Relaxed point defects in Sc2Ti2N3 (C2/m)

Each is one defect in a periodic cell, named by the atoms that it adds and removes. Nearby atoms may have rearranged, and its site needn't be the most stable one. Unless it was free, the lattice is the bulk crystal's, which may come from another functional.

O in place of one N atom (N26OSc18Ti18), relaxed in r2SCAN:
63
Lattice="0 -9.3835 0 -6.6437 4.6917 5.0949 -9.1537 0 -5.0968" pbc="T T T"
N -6.867 -7.823 -3.791
N -6.863 -4.692 -3.784
N -6.867 -1.561 -3.791
Ti -8.136 -6.259 -3.306
Ti -8.136 -3.125 -3.306
Ti -8.121 0 -3.267
Ti -6.278 -7.814 -1.788
Ti -11.548 -6.252 -1.792
Ti -6.285 -4.692 -1.788
Ti -11.548 -3.132 -1.792
Ti -6.278 -1.569 -1.788
Ti -11.55 0 -1.789
N -7.558 -6.254 -1.311
N -12.84 -4.692 -1.307
N -7.558 -3.13 -1.311
N -12.833 -1.564 -1.31
N -7.558 0 -1.316
N -12.833 1.564 -1.31
Sc -3.815 -6.256 -0.725
Sc -9.086 -4.692 -0.724
Sc -14.33 -3.114 -0.738
Sc -3.815 -3.128 -0.725
Sc -9.087 -1.566 -0.728
Sc -14.349 0 -0.728
Sc -3.815 0 -0.726
Sc -9.087 1.566 -0.728
Sc -14.33 3.114 -0.738
N 0 -6.273 0
N -5.265 -4.692 -0.002
N -10.532 -3.127 -0.002
N 0 -3.11 0
N -5.265 -1.565 0
N -10.532 0 0
O 0 0 0
N -5.265 1.565 0
N -10.532 3.127 -0.002
Sc -1.467 -7.806 0.736
Sc -6.71 -6.258 0.727
Sc -11.982 -4.692 0.724
Sc -1.448 -4.692 0.726
Sc -6.71 -3.126 0.727
Sc -11.982 -1.564 0.723
Sc -1.467 -1.577 0.736
Sc -6.711 0 0.722
Sc -11.982 1.564 0.723
N -2.964 -6.256 1.308
N -8.239 -4.692 1.314
N -2.964 -3.127 1.308
N -8.239 -1.562 1.309
N -2.957 0 1.306
N -8.239 1.562 1.309
Ti -4.247 -4.692 1.787
Ti -9.519 -3.122 1.787
Ti -4.249 -1.56 1.79
Ti -9.512 0 1.786
Ti -4.249 1.56 1.79
Ti -9.519 3.122 1.787
Ti -7.677 -4.692 3.265
Ti -7.661 -1.567 3.304
Ti -7.661 1.567 3.304
N -8.93 -3.131 3.789
N -8.934 0 3.782
N -8.93 3.131 3.789

One interstitial He atom (HeN27Sc18Ti18), relaxed in r2SCAN with the lattice free:
64
Lattice="0 9.3854 0 6.6767 -4.6927 -5.1121 -9.1743 0 -5.0816" pbc="T T T"
N -2.501 -1.563 -10.18
N -2.501 1.563 -10.18
N -2.497 4.693 -10.175
N -0.202 -3.144 -8.857
N -0.202 0 -8.873
N -0.202 3.144 -8.857
Ti -1.484 -1.553 -8.396
Ti -1.484 1.553 -8.396
Ti -1.492 4.693 -8.388
He 1.334 4.693 -7.242
Ti -4.915 -1.571 -6.863
Ti 0.359 0 -6.866
Ti -4.915 1.571 -6.863
Ti -4.92 4.693 -6.852
Ti 0.315 -3.049 -6.849
Ti 0.315 3.049 -6.849
N -0.948 -1.546 -6.373
N -6.188 0 -6.391
N -0.948 1.546 -6.373
N -6.197 3.129 -6.383
N -0.92 4.693 -6.392
N -6.197 6.257 -6.383
Sc 2.836 -1.565 -5.822
Sc -2.439 0 -5.808
Sc -7.727 1.567 -5.793
Sc 2.836 1.565 -5.822
Sc -2.457 3.126 -5.798
Sc -7.725 4.693 -5.799
Sc 2.89 4.693 -5.788
Sc -2.457 6.26 -5.798
Sc -7.727 7.819 -5.793
N 1.391 0 -5.081
N -3.895 1.569 -5.081
N 1.382 3.132 -5.088
N -3.9 4.693 -5.07
N 1.382 6.253 -5.088
N -3.895 7.817 -5.081
Sc 5.225 -3.127 -4.36
Sc -5.336 0 -4.4
Sc 5.219 0 -4.369
Sc 5.225 3.127 -4.36
Sc -0.064 -1.562 -4.345
Sc -0.064 1.562 -4.345
Sc -5.352 3.126 -4.332
Sc -0.076 4.693 -4.349
Sc -5.352 6.26 -4.332
N 3.688 -1.564 -3.779
N -1.587 0 -3.764
N 3.688 1.564 -3.779
N -1.594 3.131 -3.764
N 3.695 4.693 -3.774
N -1.594 6.254 -3.764
Ti 2.414 0 -3.304
Ti -2.863 1.559 -3.292
Ti 2.411 3.126 -3.303
Ti -2.878 4.693 -3.284
Ti 2.411 6.26 -3.303
Ti -2.863 7.827 -3.292
Ti -1.015 0 -1.767
Ti -1.03 3.126 -1.765
Ti -1.03 6.26 -1.765
N -2.299 1.568 -1.286
N -2.311 4.693 -1.289
N -2.299 7.817 -1.286

One interstitial Cu atom (CuN30Sc20Ti20), relaxed in r2SCAN with the lattice free:
71
Lattice="-3.9062 -7.8248 -5.1487 3.9062 -7.8248 5.1487 -10.5624 0 -0.0157" pbc="T T T"
Sc -10.63 -7.803 -4.416
N -12.149 -9.371 -3.825
N -6.917 -7.795 -3.845
N -12.149 -6.232 -3.827
Ti -8.156 -9.371 -3.35
Ti -2.853 -7.801 -3.35
Ti -8.157 -6.242 -3.34
Cu -4.591 -9.371 -2.566
Ti -11.588 -12.499 -1.808
Ti -6.328 -10.941 -1.782
Ti -11.588 -9.371 -1.798
Ti -6.328 -7.801 -1.782
Ti -11.588 -6.242 -1.808
Ti -6.304 -4.695 -1.792
Ti -11.576 -3.136 -1.847
N -7.595 -12.509 -1.321
N -2.265 -10.946 -1.287
N -7.595 -9.371 -1.323
N -2.265 -7.795 -1.287
N -7.595 -6.232 -1.321
N -2.304 -4.683 -1.327
N -7.572 -3.114 -1.31
Sc -9.108 -14.065 -0.726
Sc -3.825 -12.488 -0.709
Sc -9.114 -10.938 -0.732
Sc -9.114 -7.803 -0.732
Sc -3.825 -6.253 -0.709
Sc -9.108 -4.677 -0.726
Sc -3.852 -3.127 -0.744
Sc -9.112 -1.546 -0.728
Sc -3.745 -9.371 -0.505
N -10.56 -3.121 -0.054
N -5.277 -14.058 0.006
N 0.001 -12.508 0.01
N -10.559 -9.371 -0.014
N 0.001 -6.233 0.01
N -5.277 -4.683 0.006
N -5.279 -1.546 0.015
N -5.278 -10.946 0.055
N -5.278 -7.795 0.055
Sc -1.531 -1.546 0.522
Sc -1.45 -14.078 0.726
Sc -6.73 -12.501 0.727
Sc -6.726 -9.371 0.729
Sc -6.73 -6.24 0.727
Sc -1.45 -4.663 0.726
Sc -6.724 -3.114 0.733
Sc -1.423 -10.952 0.761
Sc -1.423 -7.789 0.761
N -2.971 -12.508 1.343
N -8.266 -10.939 1.311
N -8.266 -7.802 1.311
N -2.971 -6.234 1.343
N -8.243 -4.684 1.322
N -3.011 -3.121 1.304
N -2.94 -9.371 1.421
Ti 1.029 -12.52 1.809
Ti -4.262 -10.96 1.847
Ti 1.033 -9.371 1.786
Ti -4.262 -7.781 1.847
Ti 1.029 -6.221 1.809
Ti -4.25 -4.674 1.809
Ti 1.053 -3.116 1.798
Ti -7.67 -7.781 3.302
Ti -2.403 -9.371 3.379
Ti -2.398 -6.221 3.357
N 1.571 -9.371 3.744
N -3.666 -7.802 3.838
N 1.602 -6.234 3.822
Sc 0.054 -7.789 4.405
N -6.654 -7.795 5.094

One interstitial O atom (N30OSc20Ti20), relaxed in r2SCAN with the lattice free:
71
Lattice="-3.8924 -7.8061 -5.1401 3.8924 -7.8061 5.1401 -10.4758 0 -0.0527" pbc="T T T"
Sc -10.578 -7.81 -4.454
N -12.087 -9.363 -3.87
N -6.829 -7.799 -3.867
N -12.112 -6.247 -3.856
Ti -8.096 -9.353 -3.361
Ti -8.118 -6.247 -3.383
Ti -2.939 -7.766 -3.303
O -4.552 -6.247 -2.595
Ti -11.479 -12.487 -1.897
Ti -11.484 -9.353 -1.881
Ti -6.165 -7.766 -1.887
Ti -11.462 -6.247 -1.86
Ti -6.165 -4.728 -1.887
Ti -11.484 -3.141 -1.881
Ti -6.236 -10.917 -1.842
N -7.515 -12.489 -1.355
N -2.271 -10.925 -1.352
N -7.494 -9.363 -1.373
N -7.468 -6.247 -1.387
N -7.494 -3.131 -1.373
N -2.276 -7.799 -1.323
N -2.276 -4.695 -1.323
Sc -9.036 -14.053 -0.776
Sc -3.799 -12.491 -0.777
Sc -9.023 -10.936 -0.762
Sc -9.002 -7.81 -0.789
Sc -9.002 -4.684 -0.789
Sc -9.023 -1.558 -0.762
Sc -3.779 -9.388 -0.724
Sc -3.751 -6.247 -0.672
Sc -3.779 -3.105 -0.724
N -10.48 -12.493 -0.073
N -10.457 -9.367 -0.076
N -10.449 -6.247 -0.071
N -10.457 -3.127 -0.076
N -5.239 -14.053 -0.032
N -5.23 -10.933 -0.027
N -5.208 -7.807 -0.03
N -5.208 -4.687 -0.03
N -5.23 -1.56 -0.027
Sc -1.461 -14.053 0.622
Sc -6.685 -12.49 0.686
Sc -1.433 -10.912 0.674
Sc -6.665 -9.364 0.659
Sc -1.412 -7.81 0.727
Sc -6.652 -6.247 0.674
Sc -1.412 -4.684 0.727
Sc -6.665 -3.13 0.659
Sc -1.433 -1.582 0.674
N -2.936 -12.501 1.273
N -8.194 -10.937 1.27
N -2.94 -9.375 1.302
N -8.173 -7.811 1.252
N -2.923 -6.247 1.335
N -8.173 -4.683 1.252
N -2.94 -3.119 1.302
Ti 0.953 -12.534 1.837
Ti -4.204 -10.947 1.779
Ti 1.024 -9.383 1.792
Ti -4.208 -7.813 1.794
Ti 1.032 -6.247 1.776
Ti -4.208 -4.68 1.794
Ti 1.024 -3.111 1.792
Ti -7.587 -7.813 3.243
Ti -2.344 -9.383 3.298
Ti -2.352 -6.247 3.314
N 1.621 -9.375 3.788
N -3.622 -7.811 3.785
N 1.603 -6.247 3.755
Sc 0.093 -7.81 4.363
N -6.588 -7.807 5.067

One interstitial B atom (BN30Sc20Ti20), relaxed in r2SCAN with the lattice free:
71
Lattice="-3.9057 -7.8177 -5.17 3.9057 -7.8177 5.17 -10.4775 0 -0.0786" pbc="T T T"
Sc -10.654 -7.804 -4.657
N -12.137 -9.374 -3.962
N -12.137 -6.235 -3.962
N -6.898 -7.804 -3.856
Ti -2.906 -7.804 -3.388
Ti -8.257 -9.269 -3.348
Ti -8.257 -6.339 -3.348
B -9.809 -7.804 -2.66
Ti -11.36 -9.269 -1.972
Ti -11.36 -6.339 -1.972
Ti -11.494 -12.475 -1.902
Ti -6.264 -10.912 -1.886
Ti -6.234 -7.804 -1.853
Ti -6.264 -4.696 -1.886
Ti -11.494 -3.133 -1.902
N -7.528 -12.485 -1.417
N -2.271 -10.943 -1.372
N -7.48 -9.374 -1.358
N -2.242 -7.804 -1.385
N -7.48 -6.235 -1.358
N -2.271 -4.666 -1.372
N -7.528 -3.123 -1.417
Sc -9.07 -14.048 -0.838
Sc -9.031 -10.93 -0.771
Sc -3.768 -9.373 -0.785
Sc -3.768 -6.236 -0.785
Sc -9.031 -4.679 -0.771
Sc -9.07 -1.56 -0.838
Sc -3.804 -12.505 -0.741
Sc -8.963 -7.804 -0.663
Sc -3.804 -3.104 -0.74
N -5.257 -14.05 -0.115
N -10.48 -12.49 -0.084
N -5.231 -10.937 -0.065
N -5.214 -7.804 -0.072
N -5.231 -4.672 -0.065
N -10.48 -3.119 -0.084
N -5.256 -1.559 -0.115
N -0.02 -15.622 0.001
N 0.023 -9.376 0.044
N 0.023 -6.232 0.044
Sc -6.68 -12.497 0.621
Sc -6.68 -3.112 0.621
Sc -1.466 -14.053 0.714
Sc -1.43 -10.921 0.669
Sc -6.642 -9.378 0.688
Sc -1.416 -7.804 0.688
Sc -6.642 -6.231 0.688
Sc -1.43 -4.687 0.669
Sc -1.466 -1.555 0.714
N -2.963 -12.483 1.301
N -8.184 -10.941 1.267
N -2.949 -9.37 1.265
N -8.158 -7.804 1.331
N -2.949 -6.238 1.265
N -8.184 -4.668 1.267
N -2.963 -3.125 1.301
Ti -4.204 -7.804 1.72
Ti 1.03 -12.514 1.815
Ti -4.218 -10.951 1.752
Ti 1.018 -9.377 1.835
Ti 1.018 -6.232 1.835
Ti -4.218 -4.658 1.752
Ti 1.03 -3.095 1.815
Ti -2.347 -9.377 3.263
Ti -7.602 -7.804 3.3
Ti -2.347 -6.232 3.263
N -3.648 -7.804 3.69
N 1.621 -9.37 3.834
N 1.621 -6.238 3.834
Sc 0.088 -7.804 4.411

One interstitial C atom (CN30Sc20Ti20), relaxed in r2SCAN with the lattice free:
71
Lattice="-3.9014 -7.8129 -5.1661 3.9013 -7.813 5.1661 -10.4579 0 -0.0845" pbc="T T T"
N -3.926 -7.808 -5.154
Sc -10.624 -7.808 -4.614
N -12.106 -9.37 -3.947
N -12.106 -6.245 -3.947
N -6.906 -7.808 -3.84
Ti -2.906 -7.808 -3.37
Ti -8.277 -9.256 -3.32
Ti -8.277 -6.359 -3.319
C -9.795 -7.808 -2.65
Ti -11.312 -9.256 -1.981
Ti -11.312 -6.359 -1.981
Ti -11.474 -12.476 -1.896
Ti -6.256 -10.913 -1.879
Ti -6.256 -4.702 -1.879
Ti -11.474 -3.139 -1.896
Ti -6.226 -7.808 -1.846
N -7.517 -12.487 -1.406
N -2.262 -10.939 -1.36
N -7.484 -9.37 -1.354
N -2.225 -7.808 -1.376
N -7.484 -6.245 -1.354
N -2.262 -4.676 -1.36
N -7.517 -3.128 -1.406
Sc -9.053 -14.052 -0.829
Sc -9.017 -10.941 -0.758
Sc -3.759 -9.375 -0.775
Sc -3.759 -6.24 -0.775
Sc -9.017 -4.674 -0.758
Sc -9.053 -1.563 -0.829
Sc -3.8 -12.507 -0.727
Sc -8.966 -7.808 -0.686
Sc -3.8 -3.109 -0.727
N -5.254 -14.054 -0.091
N -5.223 -10.934 -0.06
N -5.206 -7.808 -0.062
N -5.223 -4.681 -0.06
N -5.254 -1.561 -0.091
N -0.008 -12.494 0.01
N 0.024 -9.374 0.041
N 0.024 -6.241 0.041
N -0.008 -3.121 0.01
Sc -6.672 -12.487 0.624
Sc -6.672 -3.128 0.624
Sc -1.471 -14.053 0.725
Sc -1.43 -10.922 0.677
Sc -6.636 -9.376 0.694
Sc -1.415 -7.808 0.696
Sc -6.636 -6.239 0.694
Sc -1.43 -4.694 0.677
Sc -1.471 -1.562 0.725
N -2.969 -12.489 1.31
N -8.172 -10.941 1.272
N -2.944 -9.372 1.274
N -8.149 -7.808 1.329
N -2.944 -6.243 1.274
N -8.172 -4.674 1.272
N -2.969 -3.126 1.31
Ti -4.202 -7.808 1.733
Ti 1.025 -12.515 1.829
Ti -4.214 -10.952 1.762
Ti 1.015 -9.376 1.844
Ti 1.015 -6.239 1.844
Ti -4.214 -4.663 1.762
Ti 1.025 -3.1 1.829
Ti -2.344 -9.376 3.272
Ti -7.585 -7.808 3.299
Ti -2.344 -6.239 3.272
N -3.638 -7.808 3.702
N 1.614 -9.372 3.842
N 1.614 -6.243 3.842
Sc 0.086 -7.808 4.42
